Relaxed structures from a DFT study of the reaction Cl* + H* → HCl(g) (recombinative desorption) at neighbouring atoms of two dimers in one row (Si-Cl and Si-H) on otherwise clean Si(001)-2×1, with one Sn atom in the nearest like top site that isn't bonded to the site

They can include metastable forms and reference structures, such as a clean host or a free molecule. Learned potentials proposed many of the starting structures, and made any amorphous part.

A slab (ClH33Si111Sn), relaxed in r2SCAN+rVV10 with the first 64 atoms held:
146
Lattice="15.3748 0 0 0 15.3748 0 0 0 22.5" pbc="T T F"
H 1.922 0.789 6
H 5.766 0.789 6
H 9.609 0.789 6
H 13.453 0.789 6
H 1.922 3.055 6
H 5.766 3.055 6
H 9.609 3.055 6
H 13.453 3.055 6
H 1.922 4.633 6
H 5.766 4.633 6
H 9.609 4.633 6
H 13.453 4.633 6
H 1.922 6.899 6
H 5.766 6.899 6
H 9.609 6.899 6
H 13.453 6.899 6
H 1.922 8.476 6
H 5.766 8.476 6
H 9.609 8.476 6
H 13.453 8.476 6
H 1.922 10.742 6
H 5.766 10.742 6
H 9.609 10.742 6
H 13.453 10.742 6
H 1.922 12.32 6
H 5.766 12.32 6
H 9.609 12.32 6
H 13.453 12.32 6
H 1.922 14.586 6
H 5.766 14.586 6
H 9.609 14.586 6
H 13.453 14.586 6
Si 1.922 1.922 6.968
Si 5.766 1.922 6.968
Si 9.609 1.922 6.968
Si 13.453 1.922 6.968
Si 1.922 5.766 6.968
Si 5.766 5.766 6.968
Si 9.609 5.766 6.968
Si 13.453 5.766 6.968
Si 1.922 9.609 6.968
Si 5.766 9.609 6.968
Si 9.609 9.609 6.968
Si 13.453 9.609 6.968
Si 1.922 13.453 6.968
Si 5.766 13.453 6.968
Si 9.609 13.453 6.968
Si 13.453 13.453 6.968
Si 0 1.922 8.327
Si 3.844 1.922 8.327
Si 7.687 1.922 8.327
Si 11.531 1.922 8.327
Si 0 5.766 8.327
Si 3.844 5.766 8.327
Si 7.687 5.766 8.327
Si 11.531 5.766 8.327
Si 0 9.609 8.327
Si 3.844 9.609 8.327
Si 7.687 9.609 8.327
Si 11.531 9.609 8.327
Si 0 13.453 8.327
Si 3.844 13.453 8.327
Si 7.687 13.453 8.327
Si 11.531 13.453 8.327
Si 7.635 0.003 9.693
Si 11.542 0.003 9.692
Si 15.312 0 9.679
Si 3.899 3.84 9.676
Si 7.664 3.844 9.683
Si 11.58 3.844 9.69
Si 15.355 3.842 9.679
Si 3.859 7.69 9.678
Si 7.638 7.687 9.687
Si 11.555 7.689 9.681
Si 15.318 7.69 9.675
Si 3.905 11.534 9.674
Si 7.68 11.523 9.698
Si 11.591 11.525 9.688
Si 15.364 11.533 9.682
Si 3.862 15.373 9.685
Si 1.947 3.842 10.936
Si 1.894 7.69 10.937
Si 1.957 11.536 10.939
Si 1.89 15.372 10.939
Si 9.619 3.834 10.958
Si 9.598 7.694 10.952
Si 9.65 11.507 10.976
Si 9.585 15.366 10.975
Si 13.428 0 11.133
Si 5.782 3.83 11.128
Si 13.481 3.84 11.131
Si 5.736 7.703 11.125
Si 13.437 7.701 11.127
Si 5.782 11.543 11.128
Si 13.489 11.545 11.132
Si 5.737 15.361 11.142
Si 1.913 1.921 12.262
Si 9.603 1.925 12.315
Si 1.917 5.765 12.259
Si 9.623 5.772 12.269
Si 1.927 9.612 12.262
Si 9.612 9.57 12.332
Si 9.597 13.436 12.284
Si 1.923 13.454 12.272
Si 5.742 1.91 12.544
Si 13.449 1.918 12.542
Si 5.712 5.767 12.499
Si 13.476 5.774 12.513
Si 5.747 9.627 12.532
Si 13.48 9.626 12.532
Si 13.451 13.461 12.545
Si 5.781 13.445 12.563
Si 7.734 5.878 13.702
Si 7.748 1.697 13.801
Si 0.099 1.814 13.798
Si 3.722 2.026 13.799
Si 11.448 2.058 13.836
Si 3.722 5.657 13.799
Si 11.472 5.656 13.777
Si 0.106 5.875 13.794
Si 0.118 9.509 13.795
Si 3.735 9.727 13.802
Si 7.761 9.697 13.781
Si 11.494 9.776 13.832
Si 3.744 13.345 13.803
Si 7.82 13.447 13.798
Si 11.426 13.372 13.794
Si 0.101 13.564 13.802
Si 10.532 0.017 14.518
Si 0.984 3.843 14.531
Si 2.853 7.695 14.529
Si 10.746 7.728 14.535
Si 0.993 11.54 14.538
Si 2.847 15.369 14.535
Sn 8.728 3.817 14.858
Si 8.393 7.76 14.896
Si 8.458 11.552 15.026
Si 8.311 15.283 15.202
Si 0.623 0.002 15.26
Si 3.209 3.842 15.261
Si 0.629 7.691 15.253
Si 3.215 11.536 15.265
Si 10.887 11.572 15.254
Si 11.294 3.882 15.393
H 7.82 11.532 16.375
Cl 7.874 7.643 16.906

A slab (ClH33Si111Sn), relaxed in r2SCAN+rVV10 with the first 64 atoms held:
146
Lattice="15.3748 0 0 0 15.3748 0 0 0 22.5" pbc="T T F"
H 1.922 0.789 6
H 5.766 0.789 6
H 9.609 0.789 6
H 13.453 0.789 6
H 1.922 3.055 6
H 5.766 3.055 6
H 9.609 3.055 6
H 13.453 3.055 6
H 1.922 4.633 6
H 5.766 4.633 6
H 9.609 4.633 6
H 13.453 4.633 6
H 1.922 6.899 6
H 5.766 6.899 6
H 9.609 6.899 6
H 13.453 6.899 6
H 1.922 8.476 6
H 5.766 8.476 6
H 9.609 8.476 6
H 13.453 8.476 6
H 1.922 10.742 6
H 5.766 10.742 6
H 9.609 10.742 6
H 13.453 10.742 6
H 1.922 12.32 6
H 5.766 12.32 6
H 9.609 12.32 6
H 13.453 12.32 6
H 1.922 14.586 6
H 5.766 14.586 6
H 9.609 14.586 6
H 13.453 14.586 6
Si 1.922 1.922 6.968
Si 5.766 1.922 6.968
Si 9.609 1.922 6.968
Si 13.453 1.922 6.968
Si 1.922 5.766 6.968
Si 5.766 5.766 6.968
Si 9.609 5.766 6.968
Si 13.453 5.766 6.968
Si 1.922 9.609 6.968
Si 5.766 9.609 6.968
Si 9.609 9.609 6.968
Si 13.453 9.609 6.968
Si 1.922 13.453 6.968
Si 5.766 13.453 6.968
Si 9.609 13.453 6.968
Si 13.453 13.453 6.968
Si 0 1.922 8.327
Si 3.844 1.922 8.327
Si 7.687 1.922 8.327
Si 11.531 1.922 8.327
Si 0 5.766 8.327
Si 3.844 5.766 8.327
Si 7.687 5.766 8.327
Si 11.531 5.766 8.327
Si 0 9.609 8.327
Si 3.844 9.609 8.327
Si 7.687 9.609 8.327
Si 11.531 9.609 8.327
Si 0 13.453 8.327
Si 3.844 13.453 8.327
Si 7.687 13.453 8.327
Si 11.531 13.453 8.327
Si 3.895 -0.001 9.669
Si 7.669 0.001 9.688
Si 11.579 0.001 9.691
Si 15.358 0 9.677
Si 3.868 3.844 9.688
Si 7.628 3.845 9.687
Si 11.545 3.844 9.687
Si 15.316 3.843 9.678
Si 3.906 7.687 9.673
Si 7.685 7.69 9.704
Si 11.583 7.688 9.697
Si 15.365 7.687 9.68
Si 3.858 11.53 9.68
Si 7.626 11.529 9.68
Si 11.553 11.53 9.68
Si 15.314 11.53 9.678
Si 1.948 0.001 10.936
Si 1.894 3.845 10.937
Si 1.958 7.685 10.938
Si 1.892 11.528 10.938
Si 9.587 11.516 10.933
Si 9.628 0.028 10.974
Si 9.583 3.865 10.952
Si 9.648 7.679 11.006
Si 5.773 0.004 11.115
Si 13.483 0.002 11.126
Si 13.431 3.844 11.13
Si 5.783 7.679 11.127
Si 13.49 7.682 11.127
Si 5.734 11.522 11.132
Si 13.43 11.525 11.134
Si 5.743 3.851 11.151
Si 1.919 1.922 12.262
Si 9.593 1.962 12.306
Si 9.585 5.742 12.332
Si 1.928 5.764 12.268
Si 1.926 9.607 12.265
Si 9.605 9.64 12.315
Si 9.606 13.438 12.252
Si 1.916 13.453 12.259
Si 5.752 1.906 12.532
Si 13.464 1.919 12.531
Si 13.465 5.764 12.532
Si 5.747 9.597 12.533
Si 13.476 9.6 12.533
Si 5.725 13.458 12.513
Si 13.47 13.454 12.526
Si 5.778 5.779 12.558
Si 7.746 13.401 13.749
Si 3.733 1.812 13.794
Si 11.449 1.848 13.793
Si 0.106 2.028 13.798
Si 7.748 2.001 13.815
Si 0.109 5.655 13.796
Si 7.784 5.75 13.829
Si 11.461 5.849 13.805
Si 3.746 5.876 13.801
Si 3.735 9.493 13.806
Si 11.481 9.459 13.823
Si 7.766 9.584 13.775
Si 0.115 9.71 13.797
Si 0.107 13.344 13.799
Si 11.441 13.549 13.761
Si 3.722 13.562 13.798
Si 0.99 0 14.533
Si 8.69 0.007 14.483
Si 2.858 3.847 14.53
Si 0.994 7.68 14.535
Si 2.85 11.525 14.529
Si 10.635 3.857 14.629
Si 10.738 11.496 14.577
Si 8.459 7.689 14.966
Si 8.389 11.504 14.965
Si 10.883 7.657 15.235
Si 10.904 15.372 15.205
Si 3.213 0.002 15.261
Si 0.632 3.842 15.255
Si 3.215 7.681 15.266
Si 0.627 11.528 15.256
Sn 8.179 3.863 15.687
H 8.022 11.552 16.407
Cl 7.572 7.738 16.861

A slab (H32Si111Sn), relaxed in r2SCAN+rVV10 with the first 64 atoms held:
144
Lattice="15.3748 0 0 0 15.3748 0 0 0 22.5" pbc="T T F"
H 1.922 0.789 6
H 5.766 0.789 6
H 9.609 0.789 6
H 13.453 0.789 6
H 1.922 3.055 6
H 5.766 3.055 6
H 9.609 3.055 6
H 13.453 3.055 6
H 1.922 4.633 6
H 5.766 4.633 6
H 9.609 4.633 6
H 13.453 4.633 6
H 1.922 6.899 6
H 5.766 6.899 6
H 9.609 6.899 6
H 13.453 6.899 6
H 1.922 8.476 6
H 5.766 8.476 6
H 9.609 8.476 6
H 13.453 8.476 6
H 1.922 10.742 6
H 5.766 10.742 6
H 9.609 10.742 6
H 13.453 10.742 6
H 1.922 12.32 6
H 5.766 12.32 6
H 9.609 12.32 6
H 13.453 12.32 6
H 1.922 14.586 6
H 5.766 14.586 6
H 9.609 14.586 6
H 13.453 14.586 6
Si 1.922 1.922 6.968
Si 5.766 1.922 6.968
Si 9.609 1.922 6.968
Si 13.453 1.922 6.968
Si 1.922 5.766 6.968
Si 5.766 5.766 6.968
Si 9.609 5.766 6.968
Si 13.453 5.766 6.968
Si 1.922 9.609 6.968
Si 5.766 9.609 6.968
Si 9.609 9.609 6.968
Si 13.453 9.609 6.968
Si 1.922 13.453 6.968
Si 5.766 13.453 6.968
Si 9.609 13.453 6.968
Si 13.453 13.453 6.968
Si 0 1.922 8.327
Si 3.844 1.922 8.327
Si 7.687 1.922 8.327
Si 11.531 1.922 8.327
Si 0 5.766 8.327
Si 3.844 5.766 8.327
Si 7.687 5.766 8.327
Si 11.531 5.766 8.327
Si 0 9.609 8.327
Si 3.844 9.609 8.327
Si 7.687 9.609 8.327
Si 11.531 9.609 8.327
Si 0 13.453 8.327
Si 3.844 13.453 8.327
Si 7.687 13.453 8.327
Si 11.531 13.453 8.327
Si 7.677 0.003 9.693
Si 11.588 0.002 9.688
Si 3.865 3.844 9.685
Si 7.626 3.844 9.684
Si 11.55 3.844 9.684
Si 15.316 3.844 9.678
Si 3.906 7.691 9.676
Si 7.677 7.685 9.693
Si 11.588 7.685 9.688
Si 15.361 7.689 9.681
Si 3.857 11.531 9.685
Si 7.617 11.531 9.68
Si 11.544 11.531 9.684
Si 15.308 11.531 9.68
Si 3.906 15.371 9.676
Si 15.361 15.373 9.681
Si 1.954 -0.002 10.938
Si 1.894 3.844 10.937
Si 9.583 3.844 10.942
Si 1.954 7.689 10.938
Si 1.887 11.531 10.939
Si 9.571 11.531 10.936
Si 9.642 0.021 10.971
Si 9.642 7.667 10.971
Si 5.74 3.843 11.145
Si 13.431 3.844 11.132
Si 5.787 7.697 11.132
Si 13.485 7.692 11.132
Si 5.731 11.531 11.142
Si 13.422 11.531 11.138
Si 5.787 15.365 11.132
Si 13.485 15.37 11.132
Si 1.924 1.921 12.263
Si 9.601 1.956 12.306
Si 9.601 5.732 12.306
Si 1.925 5.766 12.262
Si 1.919 9.61 12.266
Si 9.604 9.611 12.273
Si 1.919 13.452 12.266
Si 9.604 13.452 12.273
Si 5.757 1.904 12.535
Si 13.468 1.917 12.529
Si 5.757 5.783 12.535
Si 13.469 5.77 12.53
Si 13.453 9.61 12.544
Si 13.453 13.452 12.544
Si 5.763 9.613 12.552
Si 5.763 13.449 12.553
Si 3.737 1.81 13.798
Si 11.461 1.831 13.798
Si 0.11 2.028 13.795
Si 7.758 1.975 13.809
Si 0.112 5.659 13.795
Si 7.758 5.709 13.809
Si 3.738 5.878 13.798
Si 11.46 5.858 13.799
Si 3.733 9.506 13.804
Si 11.428 9.508 13.801
Si 0.102 9.716 13.801
Si 7.786 9.742 13.814
Si 0.102 13.344 13.8
Si 7.787 13.318 13.815
Si 3.732 13.557 13.804
Si 11.429 13.556 13.8
Si 2.863 3.844 14.53
Si 0.99 7.689 14.534
Si 8.675 7.717 14.495
Si 2.836 11.532 14.537
Si 10.547 11.532 14.548
Si 8.679 15.342 14.495
Si 0.986 15.372 14.535
Si 10.669 3.845 14.631
Si 10.898 0.006 15.237
Si 10.895 7.682 15.237
Si 3.209 -0.001 15.259
Si 0.636 3.843 15.25
Si 3.213 7.689 15.26
Si 0.612 11.531 15.264
Si 8.322 11.53 15.286
Sn 8.201 3.842 15.684

A slab (H32Si111Sn), relaxed in r2SCAN+rVV10 with the first 64 atoms held:
144
Lattice="15.3748 0 0 0 15.3748 0 0 0 22.5" pbc="T T F"
H 1.922 0.789 6
H 5.766 0.789 6
H 9.609 0.789 6
H 13.453 0.789 6
H 1.922 3.055 6
H 5.766 3.055 6
H 9.609 3.055 6
H 13.453 3.055 6
H 1.922 4.633 6
H 5.766 4.633 6
H 9.609 4.633 6
H 13.453 4.633 6
H 1.922 6.899 6
H 5.766 6.899 6
H 9.609 6.899 6
H 13.453 6.899 6
H 1.922 8.476 6
H 5.766 8.476 6
H 9.609 8.476 6
H 13.453 8.476 6
H 1.922 10.742 6
H 5.766 10.742 6
H 9.609 10.742 6
H 13.453 10.742 6
H 1.922 12.32 6
H 5.766 12.32 6
H 9.609 12.32 6
H 13.453 12.32 6
H 1.922 14.586 6
H 5.766 14.586 6
H 9.609 14.586 6
H 13.453 14.586 6
Si 1.922 1.922 6.968
Si 5.766 1.922 6.968
Si 9.609 1.922 6.968
Si 13.453 1.922 6.968
Si 1.922 5.766 6.968
Si 5.766 5.766 6.968
Si 9.609 5.766 6.968
Si 13.453 5.766 6.968
Si 1.922 9.609 6.968
Si 5.766 9.609 6.968
Si 9.609 9.609 6.968
Si 13.453 9.609 6.968
Si 1.922 13.453 6.968
Si 5.766 13.453 6.968
Si 9.609 13.453 6.968
Si 13.453 13.453 6.968
Si 0 1.922 8.327
Si 3.844 1.922 8.327
Si 7.687 1.922 8.327
Si 11.531 1.922 8.327
Si 0 5.766 8.327
Si 3.844 5.766 8.327
Si 7.687 5.766 8.327
Si 11.531 5.766 8.327
Si 0 9.609 8.327
Si 3.844 9.609 8.327
Si 7.687 9.609 8.327
Si 11.531 9.609 8.327
Si 0 13.453 8.327
Si 3.844 13.453 8.327
Si 7.687 13.453 8.327
Si 11.531 13.453 8.327
Si 7.629 0.002 9.687
Si 11.549 0 9.686
Si 15.312 -0.001 9.678
Si 3.911 3.844 9.686
Si 7.673 3.844 9.689
Si 11.587 3.844 9.691
Si 15.356 3.844 9.684
Si 3.856 7.689 9.681
Si 7.629 7.685 9.687
Si 11.549 7.687 9.686
Si 15.312 7.689 9.678
Si 3.906 11.531 9.678
Si 7.671 11.531 9.683
Si 11.6 11.531 9.678
Si 15.36 11.531 9.684
Si 3.856 15.373 9.681
Si 1.889 0 10.939
Si 1.952 3.845 10.938
Si 1.889 7.689 10.939
Si 1.954 11.532 10.939
Si 9.645 11.531 10.929
Si 9.585 0.006 10.953
Si 9.632 3.844 10.962
Si 9.585 7.68 10.953
Si 13.48 3.844 11.143
Si 5.731 7.693 11.133
Si 13.429 7.691 11.135
Si 5.79 11.531 11.134
Si 13.484 11.531 11.139
Si 5.731 15.369 11.133
Si 13.429 15.37 11.135
Si 5.8 3.844 11.151
Si 1.918 1.923 12.264
Si 9.608 1.921 12.3
Si 1.918 5.766 12.266
Si 9.608 5.766 12.301
Si 1.922 9.61 12.266
Si 9.617 9.615 12.26
Si 9.617 13.447 12.261
Si 1.922 13.454 12.267
Si 5.752 1.907 12.546
Si 13.453 1.913 12.542
Si 5.752 5.781 12.546
Si 13.453 5.774 12.541
Si 5.761 9.614 12.543
Si 13.455 9.61 12.546
Si 5.761 13.448 12.543
Si 13.455 13.452 12.546
Si 7.768 1.696 13.788
Si 0.103 1.812 13.799
Si 3.729 2.026 13.801
Si 11.449 2.042 13.829
Si 11.45 5.645 13.83
Si 3.73 5.661 13.802
Si 0.102 5.873 13.8
Si 7.767 5.991 13.789
Si 0.106 9.502 13.801
Si 7.795 9.534 13.783
Si 3.736 9.718 13.803
Si 11.428 9.716 13.797
Si 3.737 13.345 13.804
Si 11.429 13.347 13.798
Si 7.794 13.527 13.784
Si 0.106 13.559 13.801
Si 10.542 0.004 14.525
Si 0.985 3.843 14.534
Si 2.847 7.69 14.537
Si 10.542 7.684 14.526
Si 0.991 11.53 14.536
Si 8.694 11.531 14.517
Si 2.847 15.372 14.537
Sn 8.689 3.843 14.836
Si 0.624 -0.001 15.261
Si 3.212 3.843 15.26
Si 0.624 7.687 15.26
Si 8.318 7.758 15.255
Si 3.215 11.531 15.263
Si 10.914 11.531 15.265
Si 8.318 15.305 15.254
Si 11.252 3.843 15.401

A slab (ClH35Si111Sn), relaxed in r2SCAN+rVV10 with the first 64 atoms held:
148
Lattice="15.3748 0 0 0 15.3748 0 0 0 22.5" pbc="T T F"
H 1.922 0.789 6
H 5.766 0.789 6
H 9.609 0.789 6
H 13.453 0.789 6
H 1.922 3.055 6
H 5.766 3.055 6
H 9.609 3.055 6
H 13.453 3.055 6
H 1.922 4.633 6
H 5.766 4.633 6
H 9.609 4.633 6
H 13.453 4.633 6
H 1.922 6.899 6
H 5.766 6.899 6
H 9.609 6.899 6
H 13.453 6.899 6
H 1.922 8.476 6
H 5.766 8.476 6
H 9.609 8.476 6
H 13.453 8.476 6
H 1.922 10.742 6
H 5.766 10.742 6
H 9.609 10.742 6
H 13.453 10.742 6
H 1.922 12.32 6
H 5.766 12.32 6
H 9.609 12.32 6
H 13.453 12.32 6
H 1.922 14.586 6
H 5.766 14.586 6
H 9.609 14.586 6
H 13.453 14.586 6
Si 1.922 1.922 6.968
Si 5.766 1.922 6.968
Si 9.609 1.922 6.968
Si 13.453 1.922 6.968
Si 1.922 5.766 6.968
Si 5.766 5.766 6.968
Si 9.609 5.766 6.968
Si 13.453 5.766 6.968
Si 1.922 9.609 6.968
Si 5.766 9.609 6.968
Si 9.609 9.609 6.968
Si 13.453 9.609 6.968
Si 1.922 13.453 6.968
Si 5.766 13.453 6.968
Si 9.609 13.453 6.968
Si 13.453 13.453 6.968
Si 0 1.922 8.327
Si 3.844 1.922 8.327
Si 7.687 1.922 8.327
Si 11.531 1.922 8.327
Si 0 5.766 8.327
Si 3.844 5.766 8.327
Si 7.687 5.766 8.327
Si 11.531 5.766 8.327
Si 0 9.609 8.327
Si 3.844 9.609 8.327
Si 7.687 9.609 8.327
Si 11.531 9.609 8.327
Si 0 13.453 8.327
Si 3.844 13.453 8.327
Si 7.687 13.453 8.327
Si 11.531 13.453 8.327
Si 3.901 -0.001 9.673
Si 7.68 0.005 9.695
Si 11.58 0.002 9.695
Si 15.354 -0.001 9.684
Si 3.869 3.843 9.687
Si 7.631 3.845 9.689
Si 11.547 3.843 9.686
Si 15.319 3.842 9.675
Si 3.9 7.688 9.674
Si 7.666 7.685 9.687
Si 11.577 7.686 9.69
Si 15.357 7.689 9.682
Si 3.859 11.531 9.682
Si 7.631 11.529 9.682
Si 11.556 11.531 9.679
Si 15.315 11.532 9.678
Si 1.951 -0.001 10.936
Si 1.896 3.844 10.935
Si 1.95 7.688 10.939
Si 1.891 11.531 10.94
Si 9.592 11.524 10.935
Si 9.636 0.022 10.991
Si 9.587 3.853 10.959
Si 9.623 7.68 10.967
Si 5.783 0 11.122
Si 5.744 3.844 11.15
Si 13.436 3.835 11.124
Si 5.778 7.684 11.127
Si 13.477 7.694 11.13
Si 5.738 11.528 11.131
Si 13.434 11.537 11.134
Si 13.478 15.366 11.14
Si 1.924 1.922 12.261
Si 9.6 1.963 12.333
Si 1.924 5.764 12.263
Si 9.568 5.755 12.298
Si 1.924 9.608 12.268
Si 9.616 9.613 12.265
Si 9.637 13.439 12.267
Si 1.92 13.454 12.266
Si 5.76 1.905 12.54
Si 13.469 1.918 12.536
Si 5.765 5.776 12.547
Si 13.481 5.761 12.514
Si 5.753 9.607 12.532
Si 13.462 9.614 12.536
Si 5.748 13.455 12.527
Si 13.445 13.45 12.556
Si 3.736 1.811 13.796
Si 11.471 1.831 13.829
Si 0.114 2.028 13.797
Si 7.752 1.992 13.836
Si 0.112 5.651 13.796
Si 7.773 5.73 13.815
Si 11.458 5.782 13.751
Si 3.737 5.877 13.797
Si 3.738 9.498 13.804
Si 7.793 9.633 13.75
Si 11.427 9.611 13.767
Si 0.107 9.717 13.798
Si 0.103 13.344 13.8
Si 7.781 13.391 13.759
Si 11.409 13.496 13.8
Si 3.734 13.562 13.8
Si 8.714 0.002 14.5
Si 2.854 3.845 14.527
Si 0.989 7.686 14.529
Si 2.858 11.529 14.536
Si 0.995 15.371 14.532
Si 10.614 3.815 14.653
Si 8.383 7.697 14.929
Si 10.793 7.686 14.977
Si 8.437 11.514 15.007
Si 10.842 11.538 14.994
Si 10.921 15.351 15.214
Si 3.219 0.001 15.263
Si 0.63 3.84 15.264
Si 3.21 7.684 15.263
Si 0.634 11.531 15.255
Sn 8.16 3.864 15.699
H 11.303 7.669 16.379
H 7.872 11.529 16.386
H 11.363 11.518 16.392
Cl 7.634 7.745 16.875

A slab (ClH33Si111Sn), relaxed in r2SCAN+rVV10 with the first 64 atoms held:
146
Lattice="15.3748 0 0 0 15.3748 0 0 0 22.5" pbc="T T F"
H 1.922 0.789 6
H 5.766 0.789 6
H 9.609 0.789 6
H 13.453 0.789 6
H 1.922 3.055 6
H 5.766 3.055 6
H 9.609 3.055 6
H 13.453 3.055 6
H 1.922 4.633 6
H 5.766 4.633 6
H 9.609 4.633 6
H 13.453 4.633 6
H 1.922 6.899 6
H 5.766 6.899 6
H 9.609 6.899 6
H 13.453 6.899 6
H 1.922 8.476 6
H 5.766 8.476 6
H 9.609 8.476 6
H 13.453 8.476 6
H 1.922 10.742 6
H 5.766 10.742 6
H 9.609 10.742 6
H 13.453 10.742 6
H 1.922 12.32 6
H 5.766 12.32 6
H 9.609 12.32 6
H 13.453 12.32 6
H 1.922 14.586 6
H 5.766 14.586 6
H 9.609 14.586 6
H 13.453 14.586 6
Si 1.922 1.922 6.968
Si 5.766 1.922 6.968
Si 9.609 1.922 6.968
Si 13.453 1.922 6.968
Si 1.922 5.766 6.968
Si 5.766 5.766 6.968
Si 9.609 5.766 6.968
Si 13.453 5.766 6.968
Si 1.922 9.609 6.968
Si 5.766 9.609 6.968
Si 9.609 9.609 6.968
Si 13.453 9.609 6.968
Si 1.922 13.453 6.968
Si 5.766 13.453 6.968
Si 9.609 13.453 6.968
Si 13.453 13.453 6.968
Si 0 1.922 8.327
Si 3.844 1.922 8.327
Si 7.687 1.922 8.327
Si 11.531 1.922 8.327
Si 0 5.766 8.327
Si 3.844 5.766 8.327
Si 7.687 5.766 8.327
Si 11.531 5.766 8.327
Si 0 9.609 8.327
Si 3.844 9.609 8.327
Si 7.687 9.609 8.327
Si 11.531 9.609 8.327
Si 0 13.453 8.327
Si 3.844 13.453 8.327
Si 7.687 13.453 8.327
Si 11.531 13.453 8.327
Si 3.898 -0.001 9.672
Si 7.676 0.005 9.692
Si 11.578 0.002 9.695
Si 15.355 -0.001 9.683
Si 3.868 3.843 9.686
Si 7.629 3.846 9.688
Si 11.546 3.844 9.686
Si 15.321 3.842 9.674
Si 3.901 7.688 9.673
Si 7.671 7.685 9.69
Si 11.575 7.686 9.693
Si 15.359 7.689 9.681
Si 3.861 11.532 9.681
Si 7.636 11.528 9.686
Si 11.555 11.53 9.681
Si 15.317 11.532 9.677
Si 1.949 -0.001 10.937
Si 1.896 3.843 10.936
Si 1.952 7.688 10.938
Si 1.894 11.531 10.939
Si 9.598 11.52 10.947
Si 9.631 0.02 10.987
Si 9.585 3.853 10.956
Si 9.626 7.675 10.98
Si 5.779 0.001 11.118
Si 5.741 3.845 11.147
Si 13.437 3.836 11.122
Si 5.779 7.684 11.125
Si 13.48 7.694 11.128
Si 5.738 11.529 11.131
Si 13.436 11.539 11.132
Si 13.478 15.369 11.137
Si 1.922 1.921 12.262
Si 9.594 1.961 12.321
Si 9.566 5.75 12.311
Si 1.927 5.764 12.263
Si 1.926 9.609 12.265
Si 9.611 9.607 12.29
Si 9.632 13.44 12.271
Si 1.919 13.453 12.265
Si 5.756 1.905 12.536
Si 13.468 1.92 12.534
Si 5.763 5.776 12.544
Si 13.49 5.761 12.511
Si 5.749 9.607 12.53
Si 13.477 9.615 12.531
Si 5.744 13.459 12.523
Si 13.452 13.453 12.551
Si 3.735 1.811 13.797
Si 11.461 1.841 13.811
Si 0.111 2.028 13.798
Si 7.749 1.995 13.828
Si 0.117 5.654 13.797
Si 7.764 5.726 13.818
Si 11.476 5.778 13.756
Si 3.74 5.875 13.798
Si 3.738 9.499 13.802
Si 7.778 9.632 13.761
Si 11.456 9.613 13.775
Si 0.114 9.72 13.8
Si 0.106 13.344 13.8
Si 7.773 13.396 13.757
Si 11.421 13.517 13.795
Si 3.733 13.564 13.8
Si 8.706 0.006 14.495
Si 2.858 3.844 14.531
Si 0.992 7.687 14.53
Si 2.856 11.531 14.533
Si 0.992 15.372 14.535
Si 10.61 3.824 14.649
Si 8.37 7.695 14.928
Si 10.772 7.684 14.915
Si 10.82 11.55 14.923
Si 8.429 11.518 15.002
Si 10.916 15.368 15.203
Si 3.216 0.002 15.263
Si 0.632 3.84 15.26
Si 3.213 7.685 15.26
Si 0.633 11.533 15.261
Sn 8.15 3.861 15.698
H 7.882 11.542 16.387
Cl 7.64 7.734 16.88
